Relaxed structures from a DFT study of I on C's site in SiC (P63mc); 4H polytype, hexagonal (h) C site

They can include metastable forms, forms that only their symmetry keeps from distorting, and reference structures, such as a clean host or a free molecule. Many lattices were held, and may come from another functional.

A supercell with the defect (35 C, 1 I and 36 Si atoms, charge +3), relaxed in r2SCAN:
72
Lattice="9.228 0 0 4.614 7.9917 0 0 0 10.0714" pbc="T T T"
Si 4.616 2.657 0.009
Si 6.158 5.329 0.009
Si 9.23 5.332 0
Si 12.301 5.328 0.009
Si 7.697 7.987 0
Si 10.763 7.987 0
C 1.574 2.682 1.814
C 7.658 2.682 1.814
C 4.616 7.951 1.814
C 4.616 2.666 1.889
C 3.081 5.324 1.889
C 6.15 5.324 1.889
C 9.23 5.325 1.896
C 7.691 7.99 1.896
C 10.768 7.99 1.896
Si 9.23 1.774 1.971
Si 3.089 1.773 2.489
Si 6.142 1.773 2.49
Si 4.616 4.438 2.509
Si 7.687 4.449 2.489
Si 10.772 4.449 2.49
Si 6.161 7.092 2.49
Si 9.23 7.102 2.519
Si 12.299 7.093 2.489
C 3.111 1.769 4.403
C 6.12 1.769 4.403
I 9.23 1.774 4.371
C 4.616 4.438 4.411
C 7.679 4.469 4.403
C 10.78 4.47 4.403
C 6.175 7.075 4.403
C 9.23 7.102 4.41
C 12.285 7.076 4.403
Si 4.615 2.661 5.037
Si 3.077 5.327 5.037
Si 6.155 5.326 5.037
Si 9.23 5.344 5.056
Si 7.708 7.981 5.056
Si 10.752 7.981 5.056
Si 1.923 2.884 5.213
Si 7.308 2.884 5.213
Si 4.616 7.547 5.213
C 4.616 2.661 6.923
C 3.077 5.327 6.923
C 6.154 5.326 6.923
C 9.23 5.332 6.924
C 7.697 7.987 6.924
C 10.762 7.987 6.924
C 1.567 2.678 6.983
C 7.664 2.678 6.983
C 4.615 7.958 6.983
Si 1.567 0.87 7.565
Si 4.616 0.884 7.568
Si 7.664 0.871 7.565
Si 3.116 3.573 7.604
Si 6.115 3.573 7.604
Si 9.23 3.581 7.565
Si 4.616 6.169 7.604
Si 7.694 6.215 7.568
Si 10.765 6.215 7.568
C 1.544 0.884 9.437
C 7.688 0.884 9.437
C 9.23 3.555 9.437
C 4.616 0.888 9.454
C 3.104 3.566 9.454
C 6.127 3.566 9.454
C 4.616 6.183 9.454
C 7.69 6.213 9.454
C 10.769 6.213 9.454
Si 1.573 2.681 9.995
Si 7.658 2.681 9.995
Si 4.616 7.952 9.995

A supercell with the defect (127 C, 1 I and 128 Si atoms, charge +3), relaxed in r2SCAN:
256
Lattice="12.304 0 0 6.152 10.6556 0 0 0 20.1428" pbc="T T T"
C 1.573 2.684 1.808
C 10.731 2.686 1.808
C 6.153 10.614 1.807
C 3.075 0.001 1.89
C 6.153 0 1.883
C 9.231 0.002 1.891
C 4.618 2.669 1.874
C 7.686 2.67 1.874
C 3.083 5.328 1.874
C 6.152 5.328 1.878
C 9.221 5.329 1.873
C 12.304 5.327 1.89
C 4.617 7.985 1.874
C 7.687 7.985 1.873
C 10.766 7.992 1.883
C 13.843 7.992 1.883
Si 12.304 1.776 1.964
Si 3.098 1.779 2.485
Si 6.153 1.775 2.499
Si 9.208 1.78 2.485
Si 4.62 4.444 2.504
Si 7.685 4.444 2.503
Si 10.755 4.459 2.484
Si 13.855 4.458 2.485
Si 6.153 7.097 2.503
Si 9.231 7.106 2.498
Si 12.306 7.112 2.511
Si 15.38 7.105 2.499
Si 7.701 9.748 2.484
Si 16.911 9.748 2.485
Si 10.773 9.766 2.511
Si 13.839 9.766 2.511
C 3.136 1.78 4.407
C 6.154 1.767 4.4
C 9.172 1.783 4.407
I 12.301 1.773 4.383
C 4.621 4.444 4.409
C 7.687 4.445 4.409
C 10.738 4.494 4.405
C 13.874 4.491 4.407
C 6.154 7.099 4.409
C 9.241 7.112 4.399
C 12.307 7.108 4.409
C 15.373 7.111 4.399
C 7.722 9.717 4.405
C 16.895 9.716 4.407
C 10.771 9.769 4.409
C 13.844 9.77 4.409
Si 4.675 2.671 5.043
Si 7.63 2.672 5.043
Si 6.152 5.328 5.046
Si 3.113 5.378 5.043
Si 9.191 5.379 5.043
Si 4.591 7.935 5.043
Si 7.715 7.934 5.044
Si 10.774 7.997 5.042
Si 13.838 7.997 5.042
Si 12.306 10.651 5.042
Si 12.306 5.355 5.056
Si 9.251 10.644 5.056
Si 15.362 10.646 5.056
Si 1.945 2.9 5.216
Si 10.358 2.906 5.216
Si 6.157 10.18 5.216
C 6.153 0.001 6.923
C 4.619 2.666 6.93
C 7.684 2.667 6.93
C 3.081 5.331 6.93
C 6.152 5.327 6.93
C 9.223 5.332 6.93
C 12.304 5.334 6.927
C 4.614 7.985 6.93
C 7.691 7.985 6.93
C 10.766 7.992 6.923
C 13.843 7.992 6.923
C 9.233 10.653 6.927
C 15.377 10.654 6.927
C 1.568 2.681 6.986
C 10.735 2.683 6.986
C 6.153 10.619 6.986
Si 1.564 0.872 7.588
Si 4.623 0.886 7.572
Si 7.681 0.887 7.572
Si 10.74 0.873 7.587
Si 3.119 3.576 7.629
Si 6.151 3.556 7.579
Si 9.183 3.577 7.629
Si 12.303 3.582 7.588
Si 4.618 6.212 7.579
Si 7.684 6.212 7.579
Si 10.762 6.224 7.572
Si 13.845 6.224 7.572
Si 6.151 8.827 7.63
Si 9.233 8.872 7.572
Si 12.304 8.879 7.566
Si 15.375 8.872 7.572
C 12.302 8.878 9.449
C 1.537 0.886 9.457
C 4.612 0.887 9.453
C 7.688 0.888 9.453
C 10.764 0.886 9.457
C 3.084 3.556 9.484
C 6.15 3.551 9.459
C 9.216 3.556 9.484
C 12.302 3.551 9.457
C 4.612 6.214 9.459
C 7.687 6.213 9.459
C 10.763 6.214 9.453
C 13.841 6.214 9.453
C 6.15 8.866 9.485
C 9.225 8.877 9.453
C 15.379 8.877 9.453
Si 1.539 2.664 10.093
Si 4.621 2.659 10.098
Si 7.681 2.66 10.098
Si 10.764 2.664 10.093
Si 6.151 5.327 10.091
Si 9.226 5.336 10.098
Si 12.303 5.333 10.087
Si 15.38 5.336 10.098
Si 7.696 7.985 10.098
Si 10.767 7.992 10.083
Si 13.839 7.992 10.083
Si 16.91 7.985 10.098
Si 6.151 10.653 10.093
Si 9.232 10.652 10.087
Si 12.303 10.653 10.083
Si 15.375 10.652 10.087
C 0 0 11.965
C 3.077 0 11.962
C 6.152 -0.001 11.961
C 9.228 0 11.962
C 1.538 2.664 11.965
C 4.616 2.662 11.969
C 7.688 2.662 11.969
C 10.766 2.664 11.965
C 6.152 5.328 11.966
C 9.228 5.331 11.969
C 12.304 5.329 11.962
C 15.38 5.331 11.969
C 7.693 7.99 11.969
C 10.767 7.992 11.961
C 13.841 7.992 11.961
C 16.916 7.99 11.969
Si 3.078 1.775 12.595
Si 6.153 1.773 12.599
Si 9.228 1.776 12.595
Si 12.305 1.777 12.596
Si 4.615 4.441 12.598
Si 7.69 4.441 12.598
Si 10.767 4.442 12.595
Si 13.842 4.442 12.595
Si 6.153 7.104 12.598
Si 9.232 7.106 12.599
Si 12.305 7.106 12.594
Si 15.378 7.106 12.599
Si 7.693 9.768 12.595
Si 10.769 9.767 12.594
Si 13.841 9.767 12.594
Si 16.917 9.768 12.595
C 3.079 1.777 14.482
C 6.154 1.775 14.483
C 9.23 1.777 14.482
C 12.306 1.778 14.482
C 4.616 4.442 14.484
C 7.692 4.442 14.484
C 10.769 4.443 14.482
C 13.844 4.443 14.482
C 6.154 7.106 14.484
C 9.233 7.107 14.483
C 12.306 7.107 14.482
C 15.38 7.107 14.483
C 7.693 9.77 14.482
C 10.77 9.769 14.482
C 13.843 9.769 14.482
C 16.919 9.77 14.482
Si 0.001 0 15.095
Si 3.08 0 15.099
Si 6.153 0 15.104
Si 9.227 0 15.099
Si 1.54 2.666 15.095
Si 4.617 2.663 15.098
Si 7.689 2.663 15.098
Si 10.766 2.666 15.095
Si 6.153 5.329 15.102
Si 9.23 5.331 15.098
Si 12.305 5.332 15.099
Si 15.381 5.331 15.098
Si 4.613 7.992 15.098
Si 7.694 7.992 15.098
Si 10.769 7.993 15.104
Si 13.842 7.993 15.104
C 6.153 -0.001 16.993
C 1.541 2.666 16.984
C 4.618 2.662 16.985
C 7.687 2.662 16.985
C 10.764 2.666 16.984
C 6.152 5.328 16.989
C 9.229 5.333 16.985
C 12.305 5.332 16.987
C 15.38 5.332 16.985
C 7.694 7.99 16.985
C 10.768 7.993 16.993
C 13.842 7.993 16.993
C 16.915 7.99 16.985
C 6.153 10.653 16.984
C 9.232 10.654 16.987
C 15.377 10.654 16.987
Si 1.542 0.885 17.591
Si 4.615 0.887 17.612
Si 7.688 0.887 17.612
Si 10.761 0.885 17.591
Si 3.086 3.557 17.591
Si 6.152 3.552 17.608
Si 9.217 3.558 17.59
Si 12.304 3.557 17.591
Si 4.614 6.215 17.608
Si 7.689 6.215 17.608
Si 10.766 6.217 17.611
Si 13.842 6.217 17.611
Si 6.152 8.867 17.59
Si 9.229 8.878 17.611
Si 12.304 8.879 17.617
Si 15.379 8.879 17.612
C 1.54 0.884 19.494
C 4.613 0.887 19.514
C 7.688 0.887 19.514
C 10.761 0.885 19.494
C 3.097 3.564 19.484
C 6.15 3.552 19.507
C 9.203 3.564 19.483
C 12.302 3.554 19.494
C 4.614 6.213 19.507
C 7.687 6.213 19.507
C 10.764 6.214 19.514
C 13.841 6.215 19.514
C 6.151 8.851 19.483
C 9.226 8.878 19.514
C 12.303 8.878 19.516
C 15.379 8.878 19.514
Si 1.573 2.684 20.04
Si 10.729 2.684 20.04
Si 6.152 10.613 20.04
Si 4.621 2.665 20.117
Si 7.681 2.665 20.117
Si 3.081 5.333 20.117
Si 6.151 5.327 20.122
Si 9.222 5.334 20.117
Si 12.303 5.333 20.121
Si 4.611 7.983 20.117
Si 7.692 7.983 20.116
Si 10.767 7.992 20.128
Si 13.84 7.992 20.129
Si 9.232 10.652 20.121
Si 12.304 10.653 20.129
Si 15.375 10.653 20.122

A supercell with the defect (35 C, 1 I and 36 Si atoms, charge +3), relaxed in HSE06 with r2SCAN's correction to the forces for the k-mesh:
72
Lattice="9.2062 0 0 4.6031 7.9728 0 0 0 10.0483" pbc="T T T"
Si 4.601 2.651 0.004
Si 6.14 5.316 0.005
Si 12.268 5.316 0.004
C 1.57 2.678 1.805
C 7.638 2.677 1.805
C 4.604 7.933 1.805
C 3.069 0 1.886
C 6.139 0 1.886
C 4.604 2.661 1.88
C 3.073 5.313 1.88
C 6.135 5.313 1.88
C 9.207 5.315 1.886
Si 9.21 1.774 1.956
Si 3.083 1.773 2.479
Si 6.13 1.772 2.479
Si 4.607 4.432 2.498
Si 7.671 4.441 2.479
Si 10.748 4.442 2.479
Si 6.148 7.081 2.479
Si 9.21 7.089 2.507
Si 12.272 7.081 2.479
C 3.108 1.772 4.386
C 6.112 1.772 4.387
I 9.214 1.778 4.355
C 4.61 4.436 4.395
C 7.668 4.466 4.386
C 10.759 4.467 4.387
C 6.166 7.069 4.387
C 9.213 7.093 4.394
C 12.261 7.069 4.386
Si 4.607 2.66 5.018
Si 3.071 5.32 5.018
Si 6.143 5.32 5.018
Si 9.21 5.337 5.038
Si 7.691 7.968 5.038
Si 10.729 7.968 5.038
Si 1.922 2.883 5.198
Si 7.292 2.883 5.198
Si 4.607 7.534 5.198
C 4.605 2.657 6.899
C 3.069 5.316 6.899
C 6.14 5.316 6.899
C 9.208 5.322 6.903
C 7.679 7.97 6.903
C 10.737 7.97 6.903
C 1.563 2.673 6.964
C 7.647 2.674 6.964
C 4.605 7.943 6.964
Si 1.56 0.868 7.543
Si 4.602 0.881 7.545
Si 7.644 0.869 7.543
Si 9.205 3.573 7.543
Si 7.673 6.201 7.545
Si 10.737 6.201 7.545
Si 3.107 3.565 7.581
Si 6.097 3.565 7.581
Si 4.602 6.153 7.581
C 1.533 0.879 9.412
C 4.598 0.883 9.427
C 7.663 0.879 9.412
C 9.201 3.543 9.412
C 3.091 3.555 9.427
C 6.104 3.555 9.427
C 4.598 6.164 9.427
C 7.665 6.195 9.427
C 10.737 6.195 9.427
Si 1.566 2.676 9.965
Si 7.635 2.676 9.965
Si 9.204 5.319 10.043
Si 4.601 7.932 9.965
Si 7.675 7.968 10.043
Si 10.733 7.968 10.043

A supercell with the defect (35 C, 1 I and 36 Si atoms, charge +3), relaxed in PBEsol with r2SCAN's correction to the forces for the k-mesh:
72
Lattice="9.2371 0 0 4.6185 7.9995 0 0 0 10.0796" pbc="T T T"
Si 4.616 2.659 0.005
Si 6.16 5.334 0.006
Si 12.309 5.334 0.005
C 1.578 2.688 1.81
C 7.661 2.688 1.81
C 4.62 7.956 1.81
C 3.08 0 1.892
C 6.159 0 1.892
Si 9.24 1.78 1.95
C 4.62 2.67 1.886
C 3.083 5.331 1.887
C 6.156 5.331 1.887
C 9.238 5.333 1.892
Si 3.093 1.779 2.487
Si 6.151 1.778 2.487
Si 4.622 4.446 2.505
Si 7.697 4.456 2.487
Si 10.784 4.456 2.487
Si 6.168 7.105 2.487
Si 9.241 7.113 2.516
Si 12.313 7.105 2.487
C 3.119 1.776 4.398
C 6.133 1.776 4.399
I 9.245 1.785 4.364
C 4.626 4.451 4.408
C 7.696 4.483 4.398
C 10.793 4.484 4.399
C 6.189 7.093 4.399
C 9.244 7.118 4.408
C 12.3 7.094 4.398
Si 4.623 2.669 5.033
Si 3.082 5.339 5.033
Si 6.164 5.338 5.033
Si 9.241 5.355 5.053
Si 7.717 7.995 5.053
Si 10.765 7.995 5.053
Si 1.934 2.896 5.217
Si 7.312 2.896 5.217
Si 4.623 7.554 5.217
C 4.62 2.665 6.92
C 6.162 5.334 6.92
C 9.239 5.34 6.925
C 12.316 5.335 6.92
C 7.705 7.996 6.925
C 10.773 7.997 6.925
C 1.567 2.681 6.99
C 7.674 2.682 6.99
C 4.62 7.97 6.99
Si 1.565 0.871 7.566
Si 4.618 0.884 7.569
Si 7.67 0.871 7.566
Si 3.118 3.577 7.604
Si 6.117 3.577 7.604
Si 9.236 3.584 7.566
Si 4.618 6.173 7.604
Si 7.699 6.221 7.569
Si 10.773 6.221 7.569
C 1.538 0.882 9.443
C 7.688 0.882 9.443
C 9.231 3.555 9.443
C 4.613 0.886 9.457
C 3.102 3.567 9.457
C 6.123 3.568 9.457
C 4.613 6.183 9.457
C 7.69 6.216 9.457
C 10.773 6.216 9.457
Si 1.571 2.685 9.996
Si 7.66 2.685 9.996
Si 4.616 7.958 9.996
Si 9.234 5.337 10.075
Si 7.7 7.995 10.075
Si 10.769 7.995 10.075
